Relaxed surfaces of Cu2Te14Be13 (Pm)

Miller indices refer to the conventional cell with roughly a = 4.0 Å, b = 4.0 Å, c = 39.8 Å, beta = 89.8°. A slab's termination, or an adsorbate's site, needn't be the most stable one. Unless it was free, the lattice is the bulk crystal's, which may come from another functional.

A (100) slab (39 Be, 6 Cu and 42 Te atoms), relaxed in r2SCAN+rVV10 with the first 29 atoms held:
87
Lattice="4.0247 0 0 0 39.7884 0 0 0 24.5218" pbc="T T F"
Te 2.012 35.226 11.135
Cu 0 0.118 11.243
Te 2.012 1.631 11.246
Be 0 5.804 11.248
Te 2.012 7.205 11.243
Be 0 11.408 11.229
Te 2.012 12.809 11.224
Be 0 17.012 11.21
Te 2.012 18.413 11.205
Be 0 22.616 11.191
Te 2.012 24.017 11.186
Be 0 28.22 11.172
Te 2.012 29.621 11.167
Be 0 33.823 11.155
Cu 2.012 38.805 11.967
Be 2.012 36.635 13.119
Be 2.012 3.004 13.232
Be 2.012 8.612 13.24
Te 0 10.014 13.235
Be 2.012 14.216 13.221
Te 0 15.618 13.217
Be 2.012 19.82 13.202
Te 0 21.222 13.198
Be 2.012 25.424 13.184
Te 0 26.826 13.179
Be 2.012 31.028 13.165
Te 0 32.43 13.161
Te 0 4.408 13.255
Te 0 38.097 13.387
Te 2.012 24.092 7.046
Te 2.012 29.702 7.03
Te 2.012 35.335 6.979
Te 2.012 1.677 7.051
Te 2.012 7.272 7.11
Te 2.012 12.883 7.085
Te 2.012 18.488 7.065
Be 0 28.591 7.65
Be 0 34.234 7.629
Be 0 6.161 7.74
Be 0 11.773 7.705
Be 0 17.378 7.685
Be 0 22.983 7.666
Cu 0 0.445 7.823
Cu 2.012 38.98 8.028
Be 2.012 2.922 9.136
Be 2.012 25.384 9.132
Be 2.012 30.999 9.111
Be 2.012 36.606 9.051
Be 2.012 8.569 9.185
Te 0 9.975 9.248
Be 2.012 14.175 9.169
Te 0 15.58 9.228
Be 2.012 19.779 9.151
Te 0 21.184 9.209
Te 0 26.789 9.189
Te 0 32.412 9.16
Te 0 4.35 9.265
Te 0 38.065 9.328
Te 2.012 35.217 15.129
Te 2.012 7.196 15.232
Te 2.012 12.798 15.214
Te 2.012 18.402 15.194
Be 0 22.602 15.242
Te 2.012 24.006 15.176
Be 0 28.207 15.224
Te 2.012 29.612 15.158
Be 0 33.805 15.209
Cu 0 0.052 15.288
Te 2.012 1.62 15.299
Be 0 5.795 15.299
Be 0 11.394 15.279
Be 0 16.998 15.261
Cu 2.012 39.098 16.463
Be 2.012 14.607 16.744
Be 2.012 20.211 16.725
Be 2.012 25.816 16.706
Be 2.012 31.424 16.688
Be 2.012 3.434 16.831
Be 2.012 9.005 16.764
Be 2.012 36.899 16.787
Te 0 21.325 17.337
Te 0 26.929 17.318
Te 0 32.536 17.305
Te 0 4.554 17.424
Te 0 10.117 17.376
Te 0 15.721 17.356
Te 0 37.933 17.701

A (1 1 -14) slab (78 Be, 12 Cu and 84 Te atoms), relaxed in r2SCAN+rVV10 with the first 58 atoms held:
174
Lattice="5.6776 0 0 0.1065 56.3025 0 0 0 24.7047" pbc="T T F"
Te 1.44 6.166 11.142
Cu 0.019 4.088 11.205
Be 0.036 8.13 11.172
Te 1.443 10.14 11.196
Be 0.031 12.135 11.207
Te 1.458 14.129 11.218
Be 0.046 16.123 11.23
Te 1.473 18.118 11.242
Cu 3.763 2.665 11.345
Be 0.06 20.112 11.254
Te 1.487 22.106 11.265
Be 0.075 24.1 11.277
Te 1.501 26.095 11.289
Be 0.089 28.089 11.301
Te 1.516 30.083 11.312
Be 0.103 32.077 11.324
Te 1.53 34.072 11.336
Be 0.118 36.066 11.348
Te 1.544 38.06 11.359
Be 0.132 40.054 11.371
Te 1.559 42.049 11.383
Be 0.146 44.043 11.395
Te 1.573 46.037 11.407
Be 0.161 48.031 11.419
Te 1.587 50.026 11.43
Be 0.174 52.02 11.443
Te 1.611 54.008 11.446
Be 0.208 55.997 11.45
Te 1.336 1.868 11.556
Te 4.293 8.174 13.148
Cu 2.872 6.097 13.212
Be 2.889 10.138 13.178
Te 4.296 12.148 13.203
Be 2.884 14.144 13.213
Te 4.311 16.138 13.224
Be 2.899 18.132 13.236
Te 4.326 20.126 13.248
Be 2.913 22.12 13.26
Te 4.34 24.115 13.271
Be 2.928 26.109 13.283
Te 4.354 28.103 13.295
Be 2.942 30.097 13.307
Te 4.369 32.092 13.318
Be 2.956 34.086 13.33
Te 4.383 36.08 13.342
Cu 0.938 4.673 13.351
Be 2.971 38.074 13.354
Te 4.397 40.069 13.365
Be 2.985 42.063 13.377
Te 4.412 44.057 13.389
Be 2.999 46.051 13.401
Te 4.426 48.046 13.413
Be 3.014 50.04 13.425
Te 4.44 52.035 13.437
Be 3.027 54.029 13.449
Be 2.955 1.703 13.456
Te 4.464 56.017 13.452
Te 4.189 3.876 13.562
Te 1.446 2.062 6.89
Te 1.481 6.122 7.066
Te 1.518 10.14 7.066
Te 1.536 14.14 7.093
Te 1.553 18.135 7.118
Te 1.569 22.127 7.143
Te 1.584 26.117 7.167
Te 1.599 30.105 7.191
Te 1.614 34.093 7.214
Te 1.628 38.078 7.237
Te 1.807 54.031 7.214
Te 1.643 42.062 7.26
Te 1.655 46.041 7.281
Te 1.669 50.007 7.264
Be 0.419 4.075 7.687
Be 0.384 8.15 7.676
Be 0.399 12.145 7.697
Be 0.417 16.137 7.723
Be 0.435 20.127 7.749
Be 0.451 24.116 7.773
Be 0.466 28.105 7.797
Be 0.48 32.093 7.821
Be 0.494 36.079 7.844
Be 0.508 40.063 7.867
Be 0.519 44.043 7.889
Be 0.524 48.021 7.899
Be 0.631 52.038 7.879
Cu 0.556 56.278 7.86
Cu 5.161 54.11 8.255
Te 4.145 4.151 9.107
Be 2.797 6.215 9.115
Cu 2.697 1.984 9.184
Cu 0.189 2.152 9.164
Te 4.245 8.159 9.202
Be 2.819 10.162 9.153
Te 4.258 12.142 9.219
Be 2.842 14.143 9.179
Te 4.276 16.133 9.243
Be 2.86 18.128 9.201
Be 2.877 22.116 9.224
Be 2.892 26.105 9.247
Te 4.292 20.122 9.269
Te 4.307 24.112 9.293
Te 4.321 28.101 9.317
Be 2.907 30.093 9.27
Te 4.336 32.089 9.341
Be 2.921 34.081 9.293
Be 2.935 38.067 9.317
Be 2.948 42.051 9.341
Be 2.925 49.973 9.349
Te 4.35 36.076 9.365
Te 4.364 40.062 9.389
Te 4.378 44.046 9.412
Be 2.957 46.03 9.363
Te 4.39 48.027 9.431
Be 2.967 54.058 9.395
Te 4.426 51.966 9.464
Te 4.313 56.148 9.561
Te 1.499 10.264 15.187
Te 1.501 14.156 15.209
Te 1.462 18.14 15.215
Te 1.47 22.12 15.24
Cu 0.031 8.204 15.345
Be 5.683 12.201 15.311
Be 0.053 16.131 15.273
Be 0.043 20.123 15.29
Be 0.055 24.107 15.314
Te 1.483 26.103 15.265
Be 0.069 28.092 15.337
Te 1.498 30.088 15.289
Te 1.512 34.074 15.313
Te 1.526 38.062 15.337
Cu 3.607 7.094 15.352
Be 0.083 32.078 15.361
Be 0.098 36.065 15.385
Be 0.112 40.052 15.409
Te 1.541 42.05 15.36
Be 0.128 44.041 15.433
Te 1.556 46.038 15.383
Te 1.57 50.028 15.403
Te 1.579 54.023 15.426
Te 1.486 1.714 15.452
Be 0.048 3.702 15.55
Be 0.144 48.031 15.457
Be 0.161 52.026 15.482
Be 0.16 56.024 15.514
Te 1.335 5.86 15.628
Be 3.288 18.143 16.731
Cu 1.923 8.311 16.839
Be 3.338 14.139 16.761
Be 3.293 22.119 16.76
Be 3.305 26.098 16.786
Be 3.319 30.08 16.81
Be 3.334 34.065 16.834
Cu 3.433 10.182 16.851
Be 3.348 38.052 16.858
Be 3.363 42.04 16.881
Be 3.379 46.029 16.904
Be 3.396 50.02 16.924
Be 3.406 54.015 16.947
Be 3.294 1.707 16.998
Be 3.257 5.712 17.12
Te 4.425 16.175 17.346
Te 4.416 20.134 17.369
Te 4.426 24.108 17.393
Te 4.44 28.088 17.416
Te 4.454 32.071 17.44
Te 4.599 12.278 17.461
Te 4.468 36.057 17.463
Te 4.482 40.044 17.486
Te 4.497 44.032 17.509
Te 4.512 48.021 17.531
Te 4.416 3.687 17.629
Te 4.524 52.011 17.55
Te 4.529 56.001 17.583
Te 4.251 7.819 17.772

A (011) slab (39 Be, 6 Cu and 42 Te atoms), relaxed in r2SCAN+rVV10 with the first 32 atoms held:
87
Lattice="4.0046 0 0 -0.1314 39.9913 0 0 0 26.0819" pbc="T T F"
Be 1.878 4.183 10.915
Be 3.908 23.902 10.943
Cu 0.733 2.02 11.134
Te 1.906 19.72 11.366
Te -0.111 39.407 11.398
Be 3.908 18.327 11.507
Be 1.88 38.048 11.535
Te 1.905 14.145 11.93
Te -0.096 33.862 11.959
Be 3.908 12.751 12.071
Be 1.907 32.468 12.1
Te 1.906 8.569 12.494
Te 3.908 28.286 12.523
Be 3.909 7.176 12.635
Be 1.906 26.893 12.664
Te 2.151 2.932 13.065
Te 3.908 22.711 13.087
Cu 0.013 1.124 13.248
Be 1.906 21.317 13.228
Te 3.908 17.135 13.651
Te 1.908 36.854 13.679
Be 1.905 15.742 13.792
Be -0.095 35.458 13.82
Te 3.908 11.56 14.215
Te 1.906 31.276 14.243
Be 1.905 10.166 14.355
Be -0.096 29.883 14.384
Te 3.893 5.983 14.779
Te 1.906 25.701 14.807
Be 1.878 4.588 14.92
Be 3.908 24.307 14.948
Cu 0.733 2.425 15.139
Te 0.142 39.215 7.245
Te 1.905 19.481 7.306
Te 1.904 13.823 7.803
Te -0.065 33.535 7.829
Be 3.908 18.453 8.001
Be 2.148 38.205 8.051
Te 1.902 8.239 8.359
Te 3.911 27.944 8.395
Be 3.907 12.785 8.525
Be 1.934 32.489 8.558
Cu 3.755 1.227 8.879
Te 1.799 2.782 8.888
Be 3.905 7.206 9.093
Te 3.908 22.454 9.056
Be 1.909 26.895 9.13
Be 1.906 21.09 9.215
Cu 1.743 0.077 9.532
Be 1.905 15.336 9.745
Te 3.907 16.726 9.67
Te 1.981 36.447 9.678
Be -0.04 35.032 9.771
Te 3.906 11.134 10.238
Be 1.904 9.735 10.312
Be -0.09 29.438 10.326
Te 1.914 30.846 10.271
Te 3.889 5.574 10.82
Te 1.906 25.293 10.873
Te 1.905 20.051 15.355
Te 3.833 39.863 15.543
Be 3.907 18.636 15.572
Be 1.83 38.456 15.608
Te 1.902 14.511 15.915
Te -0.103 34.236 15.938
Be 3.903 13.119 16.121
Be 1.901 32.852 16.135
Te 1.875 8.958 16.464
Te 3.908 28.671 16.513
Be 3.872 7.578 16.68
Be 1.906 27.292 16.684
Be 1.906 21.893 16.75
Cu 3.749 1.79 17.171
Te 3.908 23.065 17.199
Te 1.802 3.312 17.3
Be 1.904 16.433 17.284
Be -0.118 36.175 17.304
Be 1.891 10.893 17.833
Te 3.906 17.612 17.798
Te 1.883 37.331 17.812
Be -0.099 30.627 17.863
Te 3.894 12.06 18.341
Be 1.773 5.41 18.376
Te 1.903 31.788 18.363
Be 3.908 25.094 18.454
Te 3.787 6.567 18.901
Te 1.906 26.233 18.937
